Relaxed structures: Pm-3m TbMg(100) on I4/mmm NbGa3(001)

1 cell of TbMg(100) on 1 of NbGa3(001), with [001] along [100]; the film is strained by −0.2% and −0.2% in the plane and +0.4% along its normal. The learned potential PET-MAD placed the film on the substrate, for up to three pairs of terminations. DFT then relaxed up to 6 Å on each side of the interface, with the rest of the substrate held and the rest of the film rigid, and the same atoms of each slab alone.

The interface (9 Ga, 4 Mg, 3 Nb and 4 Tb atoms), relaxed in r2SCAN+rVV10:
20
Lattice="3.7789 0 0 0 3.7789 0 0 0 40.32" pbc="T T F"
Ga 0.009 3.773 6.7
Nb 1.894 1.888 7.175
Ga 0.004 1.89 9.21
Ga 1.894 3.778 9.209
Ga 1.893 1.888 11.325
Nb 0.002 3.778 11.463
Ga 0.002 1.889 13.594
Ga 1.892 3.778 13.594
Nb 1.892 1.888 15.837
Ga 0.002 3.778 15.854
Ga 0.002 1.888 17.966
Ga 1.892 3.777 17.966
Tb 1.892 1.888 20.19
Mg 0.003 3.776 22.236
Tb 1.893 1.886 24.084
Mg 0.004 3.776 25.966
Tb 1.893 1.886 27.868
Mg 0.005 3.775 29.755
Tb 1.891 1.886 31.677
Mg 0.003 3.775 33.638

The strained slab of Pm-3m TbMg(100) alone (4 Mg and 4 Tb atoms), relaxed in r2SCAN+rVV10:
8
Lattice="3.7789 0 0 0 3.7789 0 0 0 26.88" pbc="T T F"
Tb 1.894 1.883 6.796
Mg 0.005 3.772 8.608
Tb 1.895 1.883 10.517
Mg 0.005 3.772 12.436
Tb 1.895 1.882 14.337
Mg 0.007 3.771 16.225
Tb 1.893 1.882 18.147
Mg 0.005 3.771 20.108

The interface (9 Ga, 4 Mg, 3 Nb and 4 Tb atoms), relaxed in r2SCAN+rVV10:
20
Lattice="3.7789 0 0 0 3.7789 0 0 0 40.32" pbc="T T F"
Ga 1.885 0.005 6.624
Ga 0.001 1.897 6.637
Ga 1.895 1.889 8.797
Nb 0.003 3.777 8.958
Ga 1.891 0.002 11.057
Ga 0.003 1.89 11.057
Nb 1.893 1.859 13.265
Ga 0.003 3.748 13.252
Ga 0.004 1.827 15.451
Ga 1.893 3.72 15.481
Nb 0.005 3.696 17.606
Ga 1.894 1.853 17.687
Tb 1.901 0.78 20.287
Mg 0.012 2.67 22.234
Tb 1.902 0.77 24.099
Mg 0.013 2.655 25.978
Tb 1.902 0.765 27.88
Mg 0.014 2.654 29.767
Tb 1.9 0.765 31.689
Mg 0.012 2.654 33.65

The interface (9 Ga, 4 Mg, 3 Nb and 4 Tb atoms), relaxed in r2SCAN+rVV10:
20
Lattice="3.7789 0 0 0 3.7789 0 0 0 40.32" pbc="T T F"
Ga 1.885 0.005 7.05
Ga 0.001 1.897 7.063
Ga 1.895 1.889 9.223
Nb 0.003 3.777 9.384
Ga 1.891 0.002 11.484
Ga 0.003 1.89 11.483
Nb 1.893 1.889 13.678
Ga 0.003 3.778 13.722
Ga 0.004 1.888 15.923
Ga 1.893 3.778 15.896
Nb 0.004 3.777 17.985
Ga 1.894 1.888 18.365
Mg 0.004 1.886 20.315
Tb 1.894 3.775 22.084
Mg 0.005 1.886 23.918
Tb 1.894 3.775 25.806
Mg 0.005 1.886 27.708
Tb 1.891 3.778 29.615
Mg 0.004 1.888 31.524
Tb 1.892 3.777 33.37

The strained slab of Pm-3m TbMg(100) alone (4 Mg and 4 Tb atoms), relaxed in r2SCAN+rVV10:
8
Lattice="3.7789 0 0 0 3.7789 0 0 0 26.88" pbc="T T F"
Mg 3.765 1.879 6.726
Tb 1.88 3.771 8.756
Mg 3.774 1.886 10.662
Tb 1.893 0.003 12.542
Mg 0.004 1.892 14.444
Tb 1.89 0.005 16.351
Mg 0.003 1.895 18.26
Tb 1.89 0.004 20.106
